Relaxed structures: amorphous Co39Fe36B25

A learned potential made each cell by melting and quenching, and DFT then relaxed it at 0 K.

A cell of the glass, with its volume free (25 B, 39 Co and 36 Fe atoms), relaxed in r2SCAN:
100
Lattice="9.9706 0 0 0 9.9706 0 0 0 9.9706" pbc="T T T"
Fe 9.061 8.414 0.125
Fe 1.64 9.603 0.127
B 6.859 2.347 0.178
Co 5.454 0.814 0.324
Fe 8.743 5.295 0.351
Fe 1.565 5.373 0.371
Co 7.775 0.525 0.472
B 0.943 7.579 0.646
Fe 4.401 7.189 0.651
Fe 3.992 4.468 0.758
B 7.541 3.748 1.073
Fe 6.403 8.537 1.145
Co 0.045 0.936 1.23
Fe 3.48 2.024 1.198
B 7.892 7.046 1.226
B 2.168 3.662 1.441
Fe 6.176 5.673 1.444
Co 0.111 3.682 1.933
Co 4.013 9.528 1.863
B 1.474 2.203 2.003
Co 5.786 2.942 2.005
Co 2.528 7.328 2.014
Fe 9.794 6.658 2.056
Co 8.122 2.064 2.173
B 4.153 5.766 2.407
Co 0.864 8.905 2.478
Fe 8.49 9.381 2.591
Fe 6.229 0.549 2.76
Co 7.83 4.472 2.842
Co 1.877 5.209 2.771
B 4.41 1.662 3.012
Fe 5.003 7.751 3.049
Fe 2.43 0.85 3.094
Fe 3.593 3.683 3.153
Fe 7.495 6.843 3.176
Co 0.148 1.3 3.508
B 7.19 2.88 3.736
B 9.105 3.039 3.69
B 9.249 7.732 3.85
Fe 5.654 4.825 3.906
Fe 9.677 5.233 4.028
Co 3.509 6.268 4.239
Co 1.12 7.026 4.334
Fe 2.705 8.692 4.295
Co 4.51 0.172 4.426
Co 7.898 1.081 4.54
B 3.49 2.131 4.548
Co 5.585 2.346 4.631
Co 1.156 3.269 4.565
Fe 7.171 8.683 4.631
B 5.985 6.844 4.673
B 1.929 5.184 4.896
Co 0.023 9.339 4.922
Fe 7.522 5.713 5.295
Fe 2 1.015 5.393
Co 8.386 3.488 5.469
Co 3.558 3.992 5.545
Co 4.742 8.094 5.52
Fe 9.187 7.292 6.048
B 7.051 1.955 6.141
Fe 4.841 5.816 6.128
Co 9.784 1.52 6.23
B 1.658 9.149 6.241
Co 6.026 0.254 6.312
Co 0.438 5.264 6.288
Fe 2.394 7.148 6.425
Co 4.12 1.882 6.531
Fe 6.141 3.844 6.546
Fe 8.251 9.711 6.75
B 9.797 3.482 6.84
Fe 6.693 7.55 6.831
Fe 3.686 9.564 6.785
Fe 1.967 3.107 7.059
Fe 8.192 5.254 7.593
Co 0.301 8.728 7.635
Co 1.734 0.773 7.802
Fe 8.154 2.584 7.802
Co 2.363 5.294 7.778
B 6.045 5.633 7.827
B 2.311 8.762 7.932
B 8.399 7.939 8.032
B 5.098 0.277 8.136
B 0.293 2.319 8.123
Co 4.502 7.143 8.066
Co 5.992 2.01 8.164
Fe 4.341 4.079 8.157
Fe 0.087 6.617 8.548
Co 0.259 4.292 8.639
Co 6.818 9.265 8.68
Co 9.459 0.594 8.823
Fe 3.571 1.764 8.816
Co 2.263 7.371 9.22
Co 6.615 4.196 9.279
B 3.483 5.82 9.306
Fe 7.076 6.885 9.288
Co 3.85 9.267 9.323
B 5.247 5.698 9.417
Co 1.423 2.42 9.822
Co 8.909 2.747 9.932
B 5.081 2.812 9.915

A cell of the glass, with its volume free (25 B, 39 Co and 36 Fe atoms), relaxed in r2SCAN:
100
Lattice="9.9406 0 0 0 9.9406 0 0 0 9.9406" pbc="T T T"
Fe 4.494 6.513 0.184
Fe 7.14 3.087 0.255
Co 1.927 3.525 0.594
Co 4.558 4.023 0.582
Fe 9.487 3.347 0.716
B 2.102 9.87 0.688
Co 8.761 1.125 0.762
Fe 2.205 7.715 0.785
Co 8.231 7.678 0.805
Co 6.336 0.539 0.891
Fe 6.666 5.606 0.852
Fe 3.331 1.657 0.996
Co 4.248 9.225 1.003
B 5.481 2.345 1.403
Co 0.239 9.14 1.352
Co 2.705 5.517 1.581
Co 0.26 6.664 1.808
B 7.936 9.506 1.804
Fe 0.99 1.608 2.049
Co 6.229 8.186 2.019
B 4.751 5.244 2.141
B 8.211 6.296 2.2
Co 8.167 4.297 2.414
Co 0.823 4.344 2.548
Fe 4.122 7.229 2.504
Fe 7.493 2.076 2.563
Co 3.226 3.49 2.622
Fe 2.507 9.401 2.727
Co 4.695 1.253 2.866
B 2.729 1.54 3.239
Fe 5.607 3.538 3.202
Co 8.349 8.013 3.193
B 4.683 9.159 3.15
Fe 6.484 5.935 3.282
Fe 9.166 0.488 3.417
Fe 6.617 0.047 3.57
Co 1.867 6.556 3.57
B 1.569 2.811 3.754
Co 9.358 5.702 3.862
Fe 0.566 8.384 4.045
Co 9.529 3.005 4.233
Fe 4.12 5.467 4.216
Co 1.286 0.892 4.547
Fe 5.936 7.866 4.568
Co 3.628 8.002 4.603
B 5.221 1.853 4.788
Co 3.314 2.706 4.83
Co 7.52 4.267 4.839
Co 3.722 0.35 4.863
Fe 1.675 4.605 4.964
Co 7.228 1.939 5.141
B 6.209 5.874 5.283
Co 8.021 9.241 5.268
B 0.446 6.528 5.366
B 2.205 9.125 5.54
Fe 8.208 6.883 5.577
Fe 5.245 3.901 5.73
Co 5.773 0.107 5.944
Fe 9.371 1.165 5.897
Fe 2.214 7.005 6.076
Co 9.457 4.907 6.199
B 3.286 5.162 6.249
B 8.551 3.098 6.376
Co 0.373 8.905 6.369
Co 4.701 6.496 6.453
B 3.051 3.468 6.624
Fe 0.799 2.875 6.738
Co 2.091 0.818 6.82
Co 4.412 1.848 6.859
Co 6.875 5.199 7.045
Fe 6.534 7.928 7.05
Co 3.785 8.87 6.995
B 8.533 8.268 7.16
Co 7.683 0.283 7.303
Fe 6.735 2.728 7.532
Co 1.747 4.798 7.643
Fe 0.257 6.853 7.614
B 0.239 0.526 7.712
Co 4.408 4.546 7.991
B 4.794 7.52 8.198
Co 8.97 2.054 8.338
Co 2.846 6.756 8.327
Fe 8.748 4.373 8.398
Fe 5.615 9.9 8.382
B 5.958 6.227 8.516
Fe 2.792 2.786 8.566
Fe 8.096 6.718 8.613
Fe 1.445 8.845 8.666
Fe 3.311 0.497 8.856
B 0.691 3.372 8.854
B 6.314 4.513 8.955
Fe 8.871 9.277 9.046
B 7.262 1.213 9.145
B 3.684 8.432 9.149
Fe 5.137 2.136 9.229
Fe 0.993 1.28 9.495
B 2.977 5.007 9.492
Co 6.211 8.062 9.644
Fe 0.778 5.526 9.736
B 0.094 7.551 9.805

A cell of the glass, with its volume free (25 B, 39 Co and 36 Fe atoms), relaxed in r2SCAN:
100
Lattice="9.9476 0 0 0 9.9476 0 0 0 9.9476" pbc="T T T"
B 0.969 0.318 0.035
Fe 3.004 0.808 0.009
Co 2.328 5.087 0.075
Co 4.25 6.749 0.088
Co 8.461 6.8 0.085
Co 0.974 2.449 0.261
Co 2.237 8.262 0.358
Co 9.793 8.696 0.541
Fe 3.155 3.226 1.131
Fe 6.408 5.742 1.181
Fe 7.098 9.8 1.174
Co 8.758 3.235 1.268
B 6.625 3.368 1.43
B 8.85 5.237 1.387
B 2.637 6.599 1.386
B 0.875 4.219 1.451
Fe 5.146 1.699 1.617
Co 0.628 6.443 1.562
Fe 4.212 9.191 1.641
Co 9.459 0.919 1.793
Co 1.701 0.11 1.89
B 7.484 1.761 1.941
B 3.156 1.37 2.094
Co 6.093 7.859 2.194
Co 5.074 4.245 2.5
Fe 4.255 6.448 2.59
Fe 8.283 6.87 2.611
Co 1.355 2.555 2.748
Co 9.927 8.667 2.84
Fe 7.496 4.503 3.016
Fe 2.323 5.076 2.953
Fe 2.34 8.013 3.014
Fe 9.833 4.658 3.349
Co 6.399 2.357 3.535
Fe 8.837 2.298 3.597
Fe 3.725 2.822 3.649
Fe 5.781 9.93 3.603
Fe 8.113 9.918 3.73
Fe 3.341 0.43 3.934
B 6.857 7.974 4
Co 0.887 0.577 4.052
Co 6.126 6.022 4.083
Fe 0.536 6.873 4.167
B 4.11 5.047 4.254
Co 4.618 8.02 4.342
B 8.582 7.997 4.304
B 2.095 2.135 4.757
B 5.104 1.53 4.86
Fe 8.434 6.132 5.139
B 9.302 1.02 5.219
Co 0.485 3.188 5.189
Co 7.787 3.719 5.211
Fe 5.388 3.666 5.263
Fe 2.664 6.432 5.28
B 0.686 5.158 5.448
Fe 7.117 1.288 5.641
Fe 2.149 8.797 5.553
Co 9.71 8.922 5.602
Fe 2.739 4.065 5.653
B 6.791 5.263 5.989
Fe 7.198 8.545 6.011
Co 5.056 9.78 6.041
Co 3.602 1.869 6.06
Fe 4.897 6.136 6.139
B 9.004 2.434 6.245
B 3.926 8.036 6.247
Co 1.347 1.052 6.401
Fe 0.576 6.951 6.68
B 4.261 3.539 7.017
Co 9.091 4.637 6.962
Co 8.96 0.555 7.11
Co 6.034 4.305 7.531
Co 1.522 4.975 7.539
Co 7.195 6.442 7.555
Fe 5.341 1.856 7.671
Fe 7.661 2.566 7.722
Fe 3.32 9.924 7.651
Co 0.356 2.748 7.821
Fe 5.215 8.002 7.825
Co 2.824 7.392 7.854
Co 8.781 8.178 7.915
Co 6.925 9.916 8.033
Fe 3.825 5.247 8.12
Fe 0.982 9.152 8.063
B 9.063 6.123 8.231
Fe 2.874 2.884 8.432
B 1.512 1.236 8.513
B 5.784 5.923 8.904
Co 0.797 6.896 9.067
B 8.992 2.95 9.279
Fe 7.562 4.533 9.328
Fe 8.987 0.897 9.412
B 3.928 8.647 9.386
Co 5.233 0.182 9.493
B 8.056 8.955 9.545
B 4.552 2.122 9.585
Co 9.937 4.713 9.563
Co 6.804 2.063 9.83
Co 6.385 7.922 9.771
Co 5.135 4.045 9.921

A cell of the glass, with its volume free (25 B, 39 Co and 36 Fe atoms), relaxed in r2SCAN:
100
Lattice="9.9486 0 0 0 9.9486 0 0 0 9.9486" pbc="T T T"
Fe 1.742 2.632 0.237
Fe 3.97 3.423 0.394
Fe 6.213 4.102 0.471
Fe 2.38 5.301 0.503
B 4.684 5.578 0.523
Co 7.82 6.155 0.607
Co 1.808 7.696 0.595
B 9.093 0.335 0.713
Fe 1.551 0.098 0.847
Co 5.782 7.64 0.776
Fe 9.866 4.215 0.909
Co 7.063 9.54 0.984
Fe 7.798 2.247 1.059
B 0.512 6.22 1.312
Co 9.441 8.203 1.392
Co 3.776 1.277 1.617
B 5.307 2.626 1.75
B 7.818 4.405 1.734
B 4.98 9.553 1.659
Co 0.304 1.748 1.863
Co 3.841 6.833 1.908
Co 4.424 4.579 2.355
Co 1.962 3.627 2.469
Co 3.016 8.891 2.463
Co 8.998 5.859 2.619
Co 6.236 1.033 2.67
Fe 6.49 5.865 2.716
Co 8.585 0.41 2.766
Co 1.557 6.668 2.888
Co 9.009 3.338 2.999
Co 6.546 3.388 3.065
Fe 7.755 8.102 3.073
Co 5.49 8.186 3.164
Fe 0.722 9.23 3.263
Fe 2.203 1.155 3.435
Fe 4.1 2.682 3.646
B 9.706 7.448 3.603
B 4.653 6.114 3.667
Fe 4.527 0.187 3.785
Fe 0.317 2.032 4.416
Fe 0.371 4.87 4.369
B 6.875 9.786 4.391
B 2.107 3.111 4.513
Fe 2.833 5.174 4.527
Fe 7.892 1.82 4.6
Co 3.62 7.45 4.622
Co 7.782 4.442 4.732
Co 5.361 4.555 4.835
Co 8.401 6.643 4.954
Fe 6.02 6.931 5.088
Co 8.949 9.132 5.126
Co 2.668 9.403 5.056
B 0.826 0.194 5.16
Co 1.005 7.342 5.167
B 3.809 1.15 5.409
Fe 5.734 1.945 5.506
B 9.18 3.236 5.687
Co 5.227 9.178 5.796
Fe 3.699 3.289 5.935
Co 2.058 1.458 6.226
Co 1.213 3.645 6.231
B 2.609 6.732 6.172
Co 7.212 0.303 6.447
B 1.233 5.638 6.367
Fe 6.754 5.251 6.72
Fe 9.623 1.173 6.778
Fe 9.163 5.066 6.775
Co 7.639 2.799 6.946
Co 7.239 7.798 6.928
Co 1.098 9.09 6.86
Co 4.172 5.798 6.962
Fe 9.501 7.32 7.138
B 5.27 7.468 7.199
Co 3.445 8.422 7.201
B 8.751 9.231 7.304
Fe 4.243 1.074 7.51
B 9.515 3.184 7.547
B 6.239 1.531 7.79
Fe 5.424 3.563 7.827
B 1.102 2.424 7.89
Co 1.761 6.791 8.011
Fe 3.004 3.184 8.173
B 8.039 6.186 8.212
Co 5.76 9.191 8.395
Co 2.002 0.738 8.504
Fe 0.947 4.487 8.521
Fe 7.854 0.609 8.81
Fe 6.054 6.196 8.812
B 2.141 8.671 8.783
B 4.214 4.953 8.885
B 7.044 2.63 8.958
Co 8.219 4.252 8.983
Fe 0.061 9.218 9.028
Fe 3.833 7.098 9.196
Fe 7.899 8.099 9.212
Co 9.628 2.016 9.32
Fe 9.831 6.443 9.369
B 3.468 1.529 9.547
Fe 5.567 1.456 9.843
Fe 3.857 9.404 9.828
